Relaxed structures from a DFT study of these cases:
- tetrakis(dimethylamido)hafnium adsorbed on a full inhibitor layer of benzenethiol (bound by PhSH → C6H5* + S* + ½ H2; 2.0 per nm²) on bare W(110)
- the reaction Hf(NMe2)4 → C8H23HfN4* + H* (by C-H scission; Hf(NMe2)4 = tetrakis(dimethylamido)hafnium) at a full inhibitor layer of benzenethiol (bound by PhSH → C6H5* + S* + ½ H2; 2.0 per nm²) on bare W(110)
- the reaction Hf(NMe2)4 → Hf(NMe2)3* + NMe2* (Hf(NMe2)4 = tetrakis(dimethylamido)hafnium) at a full inhibitor layer of benzenethiol (bound by PhSH → C6H5* + S* + ½ H2; 2.0 per nm²) on bare W(110)
- the reaction [S]* + Hf(NMe2)4 → NMe2* + [S]Hf(NMe2)3* (Hf(NMe2)4 = tetrakis(dimethylamido)hafnium) at a full inhibitor layer of benzenethiol (bound by PhSH → C6H5* + S* + ½ H2; 2.0 per nm²) on bare W(110)
- tetrakis(dimethylamido)hafnium adsorbed on a full inhibitor layer of benzenethiol (bound by PhSH → C6H5* + S* + ½ H2; 2.0 per nm²), less one molecule per cell, on bare W(110)
- the reaction Hf(NMe2)4 → C8H23HfN4* + H* (by C-H scission; Hf(NMe2)4 = tetrakis(dimethylamido)hafnium) at a full inhibitor layer of benzenethiol (bound by PhSH → C6H5* + S* + ½ H2; 2.0 per nm²), less one molecule per cell, on bare W(110)

They can include metastable forms and reference structures, such as a clean host or a free molecule. Learned potentials proposed many of the starting structures, and made any amorphous part.

A slab (C26H39HfN4S3W84), relaxed in r2SCAN+rVV10 with the first 42 atoms held:
157
Lattice="12.9382 0 0 -5.9863 11.47 0 0 0 30" pbc="T T F"
W 3.862 0.273 6
W 11.586 0.819 6
W 6.373 1.365 6
W 1.159 1.912 6
W 8.883 2.458 6
W 3.669 3.004 6
W -1.545 3.55 6
W 6.179 4.096 6
W 0.965 4.643 6
W 8.69 5.189 6
W 3.476 5.735 6
W -1.738 6.281 6
W 5.986 6.827 6
W 0.772 7.374 6
W 8.497 7.92 6
W 3.283 8.466 6
W -1.931 9.012 6
W 5.793 9.558 6
W 0.579 10.104 6
W -4.635 10.651 6
W 3.09 11.197 6
W 0 0 8.235
W 7.724 0.546 8.235
W 2.51 1.092 8.235
W 10.235 1.639 8.235
W 5.021 2.185 8.235
W -0.193 2.731 8.235
W 7.531 3.277 8.235
W 2.317 3.823 8.235
W 10.042 4.37 8.235
W 4.828 4.916 8.235
W -0.386 5.462 8.235
W 7.338 6.008 8.235
W 2.124 6.554 8.235
W -3.09 7.101 8.235
W 4.635 7.647 8.235
W -0.579 8.193 8.235
W 7.145 8.739 8.235
W 1.931 9.285 8.235
W -3.283 9.832 8.235
W 4.441 10.378 8.235
W -0.772 10.924 8.235
W 8.883 2.447 10.43
W 3.685 3.001 10.433
W -1.752 6.294 10.44
W 0.564 10.101 10.445
W -4.634 10.661 10.425
W 3.86 0.279 10.482
W 11.593 0.827 10.473
W 6.379 1.341 10.487
W 1.16 1.912 10.488
W -1.545 3.548 10.491
W 6.19 4.102 10.469
W 0.971 4.644 10.472
W 8.681 5.166 10.476
W 3.48 5.747 10.482
W 5.994 6.82 10.497
W 0.782 7.368 10.471
W 8.492 7.92 10.481
W 3.275 8.47 10.503
W -1.937 9.008 10.456
W 5.784 9.559 10.491
W 3.075 11.195 10.485
W 7.711 0.491 12.617
W 2.524 1.091 12.598
W 2.399 3.769 12.632
W 10.032 4.381 12.612
W -0.477 5.51 12.637
W 7.174 8.836 12.626
W -3.274 9.831 12.648
W -0.008 0.028 12.677
W 10.242 1.631 12.654
W 7.52 3.248 12.652
W 4.845 4.838 12.677
W 2.105 6.495 12.679
W -3.116 7.015 12.705
W 4.659 7.628 12.725
W -0.604 8.213 12.656
W 1.916 9.286 12.654
W 5.015 2.126 12.768
W -0.144 2.847 12.766
W 7.367 6.056 12.819
W 4.414 10.413 12.793
W -0.764 10.918 12.792
C 12.045 1.685 14.339
S 0.984 4.694 14.347
C 6.683 4.735 14.335
C -2.442 8.175 14.331
S 2.922 7.955 14.431
S 6.399 7.599 14.456
C 10.64 1.749 14.797
C 6.681 2.326 14.826
C 7.432 3.553 14.784
C 5.285 4.826 14.811
C -1.053 8.068 14.817
C -3.169 9.384 14.774
C 9.965 0.5 14.925
C -0.113 0.555 14.864
C -2.406 10.598 14.869
C 5.224 2.338 14.953
C 4.566 3.617 14.967
C -0.318 9.264 14.993
C -0.952 10.561 14.974
C 4.73 10.735 14.99
C 6.167 10.813 15.087
H 7.168 1.427 15.204
H -0.685 7.139 15.238
H 3.096 0.027 15.254
H 8.953 0.47 15.315
H 0.878 0.719 15.27
H 10.254 2.628 15.297
H 8.375 3.65 15.314
H 4.913 5.728 15.284
H -4.118 9.287 15.289
H 3.556 3.646 15.367
H 0.691 9.22 15.389
H 4.746 1.543 15.508
H 4.248 9.88 15.452
H 6.688 9.97 15.52
H -0.454 11.34 15.54
H -2.158 4.789 15.57
H 8.767 6.177 15.813
C -2.079 4.779 16.677
H -1.399 5.606 16.938
C 8.918 6.149 16.902
H -1.588 3.843 16.965
H 6.503 3.947 17.129
H 7.898 0.049 17.175
H -3.419 7.035 17.162
N 9.575 4.923 17.317
H 7.94 6.249 17.382
H 10.39 0.304 17.465
H 6.843 1.259 17.933
H 5.525 5.154 17.963
C 7.784 0.714 18.05
C 5.98 4.158 18.072
N 8.893 1.63 18.187
H 5.161 3.426 18.158
C 10.151 0.924 18.34
H 10.979 1.628 18.476
Hf 8.794 3.624 18.69
H 7.681 0.053 18.926
H 10.14 0.258 19.218
N 6.892 4.094 19.195
H -1.888 5.527 19.805
N 9.963 3.817 20.332
C 6.249 4.385 20.454
H 5.798 5.388 20.455
C -1.945 4.793 20.611
H 5.443 3.668 20.671
H -0.956 4.321 20.714
H 9.09 2.079 21.134
H 6.973 4.341 21.269
C 9.859 2.82 21.379
H 10.806 2.278 21.522
H -2.144 5.333 21.548
H 9.59 3.27 22.346

A slab (C26H39HfN4S3W84), relaxed in r2SCAN+rVV10 with the first 42 atoms held:
157
Lattice="12.9382 0 0 -5.9863 11.47 0 0 0 30" pbc="T T F"
W 3.862 0.273 6
W 11.586 0.819 6
W 6.373 1.365 6
W 1.159 1.912 6
W 8.883 2.458 6
W 3.669 3.004 6
W -1.545 3.55 6
W 6.179 4.096 6
W 0.965 4.643 6
W 8.69 5.189 6
W 3.476 5.735 6
W -1.738 6.281 6
W 5.986 6.827 6
W 0.772 7.374 6
W 8.497 7.92 6
W 3.283 8.466 6
W -1.931 9.012 6
W 5.793 9.558 6
W 0.579 10.104 6
W -4.635 10.651 6
W 3.09 11.197 6
W 0 0 8.235
W 7.724 0.546 8.235
W 2.51 1.092 8.235
W 10.235 1.639 8.235
W 5.021 2.185 8.235
W -0.193 2.731 8.235
W 7.531 3.277 8.235
W 2.317 3.823 8.235
W 10.042 4.37 8.235
W 4.828 4.916 8.235
W -0.386 5.462 8.235
W 7.338 6.008 8.235
W 2.124 6.554 8.235
W -3.09 7.101 8.235
W 4.635 7.647 8.235
W -0.579 8.193 8.235
W 7.145 8.739 8.235
W 1.931 9.285 8.235
W -3.283 9.832 8.235
W 4.441 10.378 8.235
W -0.772 10.924 8.235
W 8.883 2.446 10.429
W 3.685 3.001 10.434
W -1.752 6.294 10.44
W 0.564 10.101 10.445
W -4.634 10.661 10.425
W 3.859 0.279 10.483
W 11.593 0.826 10.472
W 6.379 1.341 10.487
W 1.16 1.913 10.488
W -1.545 3.548 10.491
W 6.19 4.103 10.469
W 0.972 4.644 10.472
W 8.681 5.166 10.475
W 3.48 5.747 10.482
W 5.994 6.82 10.497
W 0.782 7.368 10.471
W 8.492 7.921 10.481
W 3.275 8.47 10.503
W -1.937 9.008 10.456
W 5.784 9.559 10.492
W 3.075 11.195 10.485
W 7.71 0.491 12.616
W 2.523 1.092 12.599
W 7.52 3.248 12.65
W 2.399 3.77 12.632
W 10.031 4.382 12.612
W -0.476 5.51 12.637
W 7.174 8.837 12.626
W -3.275 9.833 12.649
W -0.008 0.029 12.676
W 10.242 1.63 12.654
W 4.845 4.838 12.678
W 2.106 6.496 12.68
W -3.115 7.015 12.704
W 4.659 7.627 12.725
W -0.603 8.214 12.655
W 1.915 9.286 12.653
W 5.016 2.125 12.767
W -0.145 2.846 12.764
W 7.367 6.057 12.818
W 4.413 10.413 12.796
W -0.764 10.918 12.791
C 12.043 1.686 14.339
S 0.986 4.697 14.348
C 6.684 4.735 14.334
C -2.44 8.175 14.33
S 2.923 7.958 14.431
S 6.4 7.601 14.456
C 10.638 1.746 14.794
C 6.683 2.326 14.825
C 7.435 3.552 14.783
C 5.287 4.827 14.814
C -1.051 8.068 14.817
C -3.168 9.384 14.775
C 9.967 0.494 14.916
C -0.112 0.558 14.865
C -2.406 10.597 14.871
C 5.226 2.339 14.955
C 4.57 3.618 14.975
C -0.317 9.264 14.993
C -0.953 10.56 14.975
C 4.736 10.731 14.994
C 6.171 10.815 15.092
H 7.17 1.426 15.201
H -0.683 7.139 15.238
H 3.096 0.026 15.255
H 8.953 0.46 15.304
H 0.88 0.725 15.268
H 10.253 2.62 15.303
H 8.376 3.649 15.315
H 4.915 5.731 15.283
H -4.118 9.286 15.287
H 3.561 3.648 15.377
H 0.692 9.22 15.39
H 4.749 1.543 15.509
H 4.255 9.877 15.458
H 6.695 9.974 15.527
H -0.453 11.339 15.539
H -2.146 4.77 15.566
H 8.781 6.164 15.812
C -2.063 4.762 16.673
H -1.381 5.589 16.929
C 8.939 6.14 16.901
H -1.573 3.826 16.962
H 6.532 3.891 17.142
H 7.926 0.054 17.154
H -3.393 7.024 17.152
N 9.593 4.914 17.316
H 7.964 6.246 17.385
H 10.421 0.324 17.453
H 6.862 1.25 17.922
H 5.565 5.138 17.927
C 7.805 0.708 18.037
C 6.01 4.142 18.075
N 8.91 1.626 18.191
H 5.184 3.421 18.187
C 10.171 0.923 18.34
H 10.994 1.629 18.497
Hf 8.816 3.62 18.696
H 7.702 0.035 18.903
H 10.156 0.239 19.203
N 6.921 4.112 19.201
H -1.822 5.501 19.777
N 9.994 3.824 20.329
C 6.283 4.466 20.446
H 5.857 5.479 20.409
C -1.9 4.787 20.599
H 5.461 3.778 20.69
H -0.921 4.301 20.723
H 9.088 2.112 21.152
H 7.006 4.435 21.264
C 9.867 2.844 21.391
H 10.804 2.289 21.548
H -2.1 5.351 21.521
H 9.599 3.314 22.348

A slab (C26H39HfN4S3W84), relaxed in r2SCAN+rVV10 with the first 42 atoms held:
157
Lattice="12.9382 0 0 -5.9863 11.47 0 0 0 30" pbc="T T F"
W 3.862 0.273 6
W 11.586 0.819 6
W 6.373 1.365 6
W 1.159 1.912 6
W 8.883 2.458 6
W 3.669 3.004 6
W -1.545 3.55 6
W 6.179 4.096 6
W 0.965 4.643 6
W 8.69 5.189 6
W 3.476 5.735 6
W -1.738 6.281 6
W 5.986 6.827 6
W 0.772 7.374 6
W 8.497 7.92 6
W 3.283 8.466 6
W -1.931 9.012 6
W 5.793 9.558 6
W 0.579 10.104 6
W -4.635 10.651 6
W 3.09 11.197 6
W 0 0 8.235
W 7.724 0.546 8.235
W 2.51 1.092 8.235
W 10.235 1.639 8.235
W 5.021 2.185 8.235
W -0.193 2.731 8.235
W 7.531 3.277 8.235
W 2.317 3.823 8.235
W 10.042 4.37 8.235
W 4.828 4.916 8.235
W -0.386 5.462 8.235
W 7.338 6.008 8.235
W 2.124 6.554 8.235
W -3.09 7.101 8.235
W 4.635 7.647 8.235
W -0.579 8.193 8.235
W 7.145 8.739 8.235
W 1.931 9.285 8.235
W -3.283 9.832 8.235
W 4.441 10.378 8.235
W -0.772 10.924 8.235
W 8.882 2.449 10.431
W 3.682 3.002 10.434
W -1.754 6.297 10.445
W 0.564 10.097 10.442
W -4.634 10.663 10.426
W 3.857 0.278 10.479
W 11.594 0.825 10.472
W 6.378 1.345 10.482
W 1.158 1.912 10.488
W -1.545 3.541 10.489
W 6.19 4.104 10.473
W 0.969 4.645 10.469
W 8.679 5.165 10.482
W 3.48 5.748 10.485
W 5.994 6.819 10.497
W 0.782 7.369 10.468
W 8.494 7.923 10.482
W 3.275 8.468 10.505
W -1.937 9.008 10.456
W 5.784 9.556 10.49
W 3.076 11.194 10.48
W 7.711 0.487 12.607
W 2.521 1.092 12.601
W 2.389 3.767 12.629
W 10.031 4.355 12.635
W -0.456 5.501 12.624
W 7.176 8.84 12.621
W 1.917 9.286 12.649
W -0.01 0.031 12.683
W 10.238 1.634 12.652
W 7.506 3.234 12.653
W 4.846 4.838 12.686
W 2.102 6.497 12.684
W -3.113 7.029 12.712
W 4.67 7.615 12.732
W -0.609 8.212 12.664
W -3.273 9.83 12.655
W 5.005 2.124 12.762
W -0.145 2.844 12.77
W 7.346 6.061 12.846
W 4.41 10.408 12.781
W -0.759 10.926 12.778
H 9.058 5.71 13.806
C 6.65 4.723 14.347
C -2.402 8.212 14.337
C 12.032 1.682 14.35
S 0.995 4.718 14.361
S 2.92 7.958 14.428
S 6.402 7.624 14.477
C 10.615 1.73 14.775
C 6.637 2.306 14.805
C 7.395 3.531 14.781
C 5.259 4.824 14.829
C -1.006 8.13 14.817
C -3.149 9.413 14.776
C -2.402 10.643 14.836
C 9.943 0.462 14.853
C -0.126 0.556 14.879
C 5.18 2.331 14.946
C 4.529 3.617 14.96
C -0.291 9.344 14.967
C -0.946 10.627 14.958
C 4.728 10.707 14.982
C 6.161 10.809 15.098
H 3.088 0.07 15.212
H 8.921 0.419 15.22
H 7.12 1.399 15.174
H -0.577 7.224 15.232
H 0.872 0.716 15.271
H 10.206 2.59 15.292
H 3.514 3.647 15.347
H 8.362 3.599 15.268
H 4.883 5.734 15.283
H -4.098 9.313 15.291
H 0.724 9.317 15.349
H 4.249 9.853 15.447
H 4.695 1.543 15.507
H -1.866 5.827 15.472
H 6.689 9.969 15.53
H -0.461 11.408 15.531
H -1.47 4.12 16.117
C -2.134 4.98 16.092
H 7.972 5.934 16.153
H -3.55 6.999 16.176
C 8.875 6.197 16.712
N 9.732 5.007 16.827
H 10.701 0.547 17.211
H 6.648 3.483 17.176
H 8.25 0.001 17.25
H 5.792 4.923 17.707
H 8.569 6.538 17.705
C 8.153 0.645 18.134
H 7.156 1.091 18.123
C 10.521 1.137 18.114
H 11.265 1.948 18.115
C 6.251 3.992 18.064
N 9.168 1.677 18.152
H 5.458 3.354 18.48
Hf 9.119 3.658 18.458
H 10.725 0.504 18.989
N 7.301 4.248 19.039
H 2.24 11.466 19.017
H -3.081 6.11 19.563
H 6.397 5.935 19.927
N 10.378 4.1 19.957
H -1.395 5.872 20.031
C 6.821 4.958 20.202
C -2.42 5.524 20.214
H 11.067 2.243 20.639
H -0.656 3.534 20.677
H 6.03 4.394 20.714
C -1.721 3.307 20.826
H 7.632 5.121 20.913
H -2.684 5.775 21.25
H 10.985 3.5 21.882

A slab (C26H39HfN4S3W84), relaxed in r2SCAN+rVV10 with the first 42 atoms held:
157
Lattice="12.9382 0 0 -5.9863 11.47 0 0 0 30" pbc="T T F"
W 3.862 0.273 6
W 11.586 0.819 6
W 6.373 1.365 6
W 1.159 1.912 6
W 8.883 2.458 6
W 3.669 3.004 6
W -1.545 3.55 6
W 6.179 4.096 6
W 0.965 4.643 6
W 8.69 5.189 6
W 3.476 5.735 6
W -1.738 6.281 6
W 5.986 6.827 6
W 0.772 7.374 6
W 8.497 7.92 6
W 3.283 8.466 6
W -1.931 9.012 6
W 5.793 9.558 6
W 0.579 10.104 6
W -4.635 10.651 6
W 3.09 11.197 6
W 0 0 8.235
W 7.724 0.546 8.235
W 2.51 1.092 8.235
W 10.235 1.639 8.235
W 5.021 2.185 8.235
W -0.193 2.731 8.235
W 7.531 3.277 8.235
W 2.317 3.823 8.235
W 10.042 4.37 8.235
W 4.828 4.916 8.235
W -0.386 5.462 8.235
W 7.338 6.008 8.235
W 2.124 6.554 8.235
W -3.09 7.101 8.235
W 4.635 7.647 8.235
W -0.579 8.193 8.235
W 7.145 8.739 8.235
W 1.931 9.285 8.235
W -3.283 9.832 8.235
W 4.441 10.378 8.235
W -0.772 10.924 8.235
W 8.885 2.448 10.435
W 3.683 3.003 10.433
W -1.754 6.298 10.444
W 0.564 10.099 10.442
W -4.635 10.662 10.425
W 3.856 0.279 10.478
W 11.59 0.826 10.476
W 6.379 1.344 10.479
W 1.157 1.913 10.487
W -1.547 3.54 10.492
W 6.19 4.105 10.47
W 0.969 4.645 10.469
W 8.679 5.166 10.48
W 3.48 5.748 10.485
W 5.994 6.819 10.497
W 0.783 7.37 10.468
W 8.493 7.922 10.482
W 3.276 8.469 10.505
W -1.938 9.008 10.456
W 5.783 9.556 10.492
W 3.079 11.195 10.486
W 7.71 0.489 12.608
W 2.519 1.094 12.599
W 7.511 3.235 12.649
W 2.389 3.766 12.625
W 10.03 4.358 12.635
W -0.454 5.501 12.618
W 7.176 8.836 12.626
W 1.916 9.291 12.646
W -0.011 0.026 12.67
W 10.242 1.631 12.672
W 4.846 4.838 12.686
W 2.103 6.5 12.683
W -3.111 7.032 12.713
W 4.673 7.611 12.732
W -0.61 8.214 12.665
W -3.277 9.83 12.653
W 5.006 2.122 12.753
W -0.151 2.848 12.772
W 7.345 6.06 12.845
W 4.412 10.405 12.798
W -0.764 10.926 12.772
H 9.046 5.719 13.805
C 6.641 4.718 14.338
C -2.396 8.212 14.342
C 12.03 1.695 14.368
S 1.01 4.733 14.356
S 2.928 7.972 14.426
S 6.404 7.611 14.479
C -0.105 0.557 14.841
C 10.63 1.72 14.83
C 6.627 2.295 14.755
C 7.391 3.522 14.761
C 5.257 4.817 14.839
C -0.999 8.141 14.82
C -3.148 9.412 14.775
C -2.406 10.645 14.83
C 5.169 2.324 14.93
C 9.975 0.46 14.966
C 4.531 3.613 14.977
C -0.289 9.357 14.966
C -0.949 10.635 14.952
C 4.752 10.706 15.007
C 6.194 10.794 15.035
H 7.112 1.384 15.115
H 3.082 0.072 15.206
H 0.888 0.722 15.246
H 10.172 2.616 15.234
H -0.555 7.241 15.23
H 8.955 0.412 15.338
H 8.318 3.593 15.319
H 4.878 5.73 15.284
H -4.089 9.306 15.303
H 0.727 9.335 15.349
H 3.519 3.644 15.372
H -1.863 5.936 15.382
H 6.734 9.952 15.447
H 4.691 1.536 15.495
H 4.294 9.837 15.466
H -0.468 11.421 15.52
H -1.323 4.179 15.736
C -2.04 4.985 15.864
H 8.013 5.718 16.332
H -3.575 6.857 16.311
N 9.892 4.845 16.686
C 8.963 5.972 16.811
H 0.606 2.469 16.963
H 7.165 0.437 17.201
H 12.128 0.409 17.33
H 6.421 2.779 17.269
H 0.138 3.965 17.765
C 0.141 2.878 17.87
H 8.786 6.178 17.868
H 2.735 11.458 17.908
C 7.857 0.642 18.032
N -1.202 2.37 18.037
N 8.249 2.033 18.055
C 7.086 2.912 18.129
Hf 9.907 3.182 18.098
H 7.388 3.97 18.127
C 11.698 0.926 18.195
H 10.661 0.574 18.292
H 0.781 2.62 18.726
H 7.338 0.356 18.957
H 6.508 2.744 19.048
H 12.229 0.603 19.101
H -1.213 5.04 19.254
N 9.796 4.343 19.744
C -1.983 5.171 20.02
H -2.25 6.237 20.036
H 7.914 3.87 20.545
C 8.762 4.526 20.738
H 8.396 5.563 20.75
H -1.526 4.925 20.989
H 9.137 4.303 21.746

A slab (C26H39HfN4S3W84), relaxed in r2SCAN+rVV10 with the first 42 atoms held:
157
Lattice="12.9382 0 0 -5.9863 11.47 0 0 0 30" pbc="T T F"
W 3.862 0.273 6
W 11.586 0.819 6
W 6.373 1.365 6
W 1.159 1.912 6
W 8.883 2.458 6
W 3.669 3.004 6
W -1.545 3.55 6
W 6.179 4.096 6
W 0.965 4.643 6
W 8.69 5.189 6
W 3.476 5.735 6
W -1.738 6.281 6
W 5.986 6.827 6
W 0.772 7.374 6
W 8.497 7.92 6
W 3.283 8.466 6
W -1.931 9.012 6
W 5.793 9.558 6
W 0.579 10.104 6
W -4.635 10.651 6
W 3.09 11.197 6
W 0 0 8.235
W 7.724 0.546 8.235
W 2.51 1.092 8.235
W 10.235 1.639 8.235
W 5.021 2.185 8.235
W -0.193 2.731 8.235
W 7.531 3.277 8.235
W 2.317 3.823 8.235
W 10.042 4.37 8.235
W 4.828 4.916 8.235
W -0.386 5.462 8.235
W 7.338 6.008 8.235
W 2.124 6.554 8.235
W -3.09 7.101 8.235
W 4.635 7.647 8.235
W -0.579 8.193 8.235
W 7.145 8.739 8.235
W 1.931 9.285 8.235
W -3.283 9.832 8.235
W 4.441 10.378 8.235
W -0.772 10.924 8.235
W 8.89 2.45 10.433
W 8.667 5.169 10.446
W 0.78 7.383 10.434
W -4.631 10.67 10.425
W 3.86 0.285 10.49
W 11.599 0.831 10.486
W 6.377 1.346 10.488
W 1.15 1.92 10.512
W 3.673 3.01 10.458
W -1.544 3.536 10.507
W 6.182 4.096 10.472
W 0.958 4.619 10.48
W 3.484 5.732 10.469
W -1.745 6.282 10.459
W 5.988 6.82 10.493
W 8.495 7.92 10.473
W 3.277 8.472 10.487
W -1.94 9.012 10.461
W 5.793 9.553 10.47
W 0.567 10.104 10.452
W 3.072 11.195 10.469
W 7.719 0.473 12.627
W 2.51 1.096 12.584
W 10.224 1.576 12.645
W 10.012 4.367 12.619
W -0.375 5.561 12.595
W 2.089 6.49 12.605
W 7.176 8.829 12.603
W 1.924 9.267 12.646
W 12.895 0.008 12.696
W 7.548 3.247 12.654
W 2.334 3.843 12.729
W 4.815 4.819 12.677
W -3.141 7.051 12.681
W 4.653 7.635 12.713
W -0.605 8.2 12.659
W -3.277 9.84 12.68
W 4.413 10.364 12.74
W 5.041 2.119 12.77
W 7.391 6.035 12.785
W -0.76 10.918 12.786
W -0.114 2.86 13.048
C 6.741 4.745 14.33
C -2.445 8.175 14.328
C 11.912 1.514 14.394
S 6.412 7.567 14.413
S 2.855 7.809 14.407
H 9.931 2.526 14.455
S -1.439 4.459 14.489
N 1.449 3.448 14.644
C 9.713 0.38 14.672
C 7.46 3.553 14.787
C 5.352 4.854 14.796
C -1.053 8.03 14.807
C -3.145 9.376 14.824
C 12.59 0.301 14.852
H 2.045 1.441 14.881
C 10.489 1.624 14.864
C 6.698 2.338 14.86
C 4.62 3.655 14.941
C 4.414 10.588 14.938
H 8.671 0.368 15.005
C 5.248 2.361 14.959
C -0.286 9.214 14.963
C -0.917 10.517 14.988
C -2.364 10.557 14.981
C 5.833 10.603 15.032
H 1.014 5.49 15.076
H 0.616 0.315 15.331
H 7.177 1.451 15.268
H 8.385 3.66 15.347
H 4.985 5.755 15.273
H -0.724 7.098 15.252
H -4.117 9.293 15.297
H 3.635 3.736 15.359
H 0.723 9.15 15.354
H 3.874 9.792 15.432
H -2.823 11.44 15.409
H 4.756 1.575 15.52
C 1.799 2.317 15.494
H 6.313 9.733 15.456
H -0.393 11.297 15.531
C 1.305 4.574 15.585
H 9.428 5.856 15.684
H 0.957 2.066 16.144
H 2.659 2.526 16.14
H 2.262 4.767 16.086
H 0.564 4.338 16.357
C 9.429 5.935 16.77
Hf 10.514 2.877 16.854
H -2.917 6.822 17.038
H 8.392 6.118 17.091
N 9.957 4.739 17.389
H 2.105 11.415 17.372
H 11.957 0.272 17.52
H 3.864 11.456 17.492
N 8.92 1.876 17.63
H 6.811 1.961 17.679
C 8.937 0.447 17.871
N -0.787 2.329 17.935
H 7.627 3.516 17.878
H 0.642 0.771 17.985
C 7.686 2.456 18.126
C -0.428 0.946 18.177
H 1.072 3.123 18.543
H -0.28 4.262 18.596
C -0.002 3.22 18.766
C 9.929 4.839 18.841
H 8.861 0.215 18.944
H 12.313 0.65 19.218
H 7.597 2.343 19.217
H 8.914 5.048 19.208
H -2.35 5.64 19.202
H 10.255 3.903 19.313
H -0.133 3.001 19.836

A slab (C26H39HfN4S3W84), relaxed in r2SCAN+rVV10 with the first 42 atoms held:
157
Lattice="12.9382 0 0 -5.9863 11.47 0 0 0 30" pbc="T T F"
W 3.862 0.273 6
W 11.586 0.819 6
W 6.373 1.365 6
W 1.159 1.912 6
W 8.883 2.458 6
W 3.669 3.004 6
W -1.545 3.55 6
W 6.179 4.096 6
W 0.965 4.643 6
W 8.69 5.189 6
W 3.476 5.735 6
W -1.738 6.281 6
W 5.986 6.827 6
W 0.772 7.374 6
W 8.497 7.92 6
W 3.283 8.466 6
W -1.931 9.012 6
W 5.793 9.558 6
W 0.579 10.104 6
W -4.635 10.651 6
W 3.09 11.197 6
W 0 0 8.235
W 7.724 0.546 8.235
W 2.51 1.092 8.235
W 10.235 1.639 8.235
W 5.021 2.185 8.235
W -0.193 2.731 8.235
W 7.531 3.277 8.235
W 2.317 3.823 8.235
W 10.042 4.37 8.235
W 4.828 4.916 8.235
W -0.386 5.462 8.235
W 7.338 6.008 8.235
W 2.124 6.554 8.235
W -3.09 7.101 8.235
W 4.635 7.647 8.235
W -0.579 8.193 8.235
W 7.145 8.739 8.235
W 1.931 9.285 8.235
W -3.283 9.832 8.235
W 4.441 10.378 8.235
W -0.772 10.924 8.235
W 8.888 2.451 10.432
W 0.782 7.388 10.431
W -4.634 10.671 10.431
W 3.858 0.284 10.49
W 11.603 0.833 10.489
W 6.375 1.345 10.486
W 1.149 1.921 10.514
W 3.673 3.008 10.459
W -1.546 3.536 10.509
W 6.182 4.096 10.474
W 0.962 4.618 10.474
W 8.668 5.165 10.45
W 3.485 5.732 10.47
W -1.748 6.283 10.456
W 5.988 6.817 10.496
W 8.495 7.918 10.476
W 3.278 8.472 10.486
W -1.942 9.011 10.463
W 5.796 9.554 10.467
W 0.567 10.103 10.453
W 3.074 11.197 10.466
W 7.723 0.472 12.614
W 2.514 1.096 12.585
W 10.006 4.357 12.63
W -0.369 5.569 12.575
W 2.093 6.487 12.601
W 7.174 8.822 12.601
W 1.929 9.259 12.649
W 12.888 0.018 12.71
W 10.234 1.593 12.652
W 7.543 3.243 12.656
W 2.334 3.841 12.73
W 4.816 4.812 12.678
W -3.142 7.047 12.688
W 4.651 7.637 12.716
W -0.607 8.203 12.659
W -3.28 9.84 12.684
W 4.42 10.366 12.714
W 5.037 2.114 12.768
W 7.39 6.028 12.788
W -0.761 10.92 12.781
W -0.117 2.866 13.05
C 6.75 4.739 14.333
C -2.441 8.16 14.338
C 11.925 1.516 14.408
S -1.416 4.511 14.441
S 6.415 7.55 14.412
S 2.843 7.788 14.419
C 9.697 0.358 14.616
N 1.453 3.441 14.646
C 10.484 1.599 14.809
C 7.48 3.563 14.814
C 5.358 4.844 14.795
C -1.049 8.026 14.815
C -3.143 9.362 14.828
C 12.595 0.297 14.892
H 2.066 1.439 14.882
C 6.731 2.354 14.925
C 4.634 3.643 14.942
C 4.404 10.548 14.894
C 5.85 10.552 14.893
H 8.658 0.348 14.957
C 5.281 2.358 14.964
C -0.289 9.211 14.975
C -2.37 10.545 14.987
C -0.923 10.51 14.982
H 10.018 2.517 15.142
H 1.008 5.479 15.087
H -0.703 7.09 15.235
H 0.665 0.259 15.265
H 7.213 1.469 15.335
H 8.451 3.669 15.283
H 4.99 5.743 15.277
H -4.116 9.273 15.297
H 6.323 9.675 15.302
H 3.648 3.713 15.359
H 0.722 9.151 15.364
H 3.886 9.728 15.368
H -2.829 11.426 15.421
H 4.781 1.563 15.506
C 1.803 2.31 15.496
H -0.397 11.3 15.505
C 1.313 4.564 15.59
H 0.957 2.046 16.139
H 2.274 4.765 16.08
H 2.652 2.523 16.154
H 0.581 4.318 16.367
H 2.686 10.018 16.916
Hf 11.041 0.609 16.955
H 1.337 11.168 16.965
H 10.265 3.543 17.134
H -4.949 11.023 17.219
H 7.599 9.291 17.255
H -1.137 4.338 17.463
C 2.241 10.827 17.496
N 9.157 0.445 17.727
C -1.82 3.556 17.817
C 7.45 10.251 17.776
N -1.176 2.257 17.893
N 6.047 10.579 17.922
H 7.641 1.886 18.079
H 5.428 8.569 18.186
H 1.897 10.395 18.447
H 0.695 3.037 18.504
C 8.521 1.443 18.572
C 5.381 9.544 18.695
H 9.21 2.246 18.823
C -0.06 2.3 18.819
H 10.75 3.868 18.806
H -5.001 10.16 18.757
H 0.421 1.324 18.893
H 4.335 9.797 18.862
H 8.174 0.993 19.512
H 5.858 9.42 19.678
H -0.392 2.59 19.826
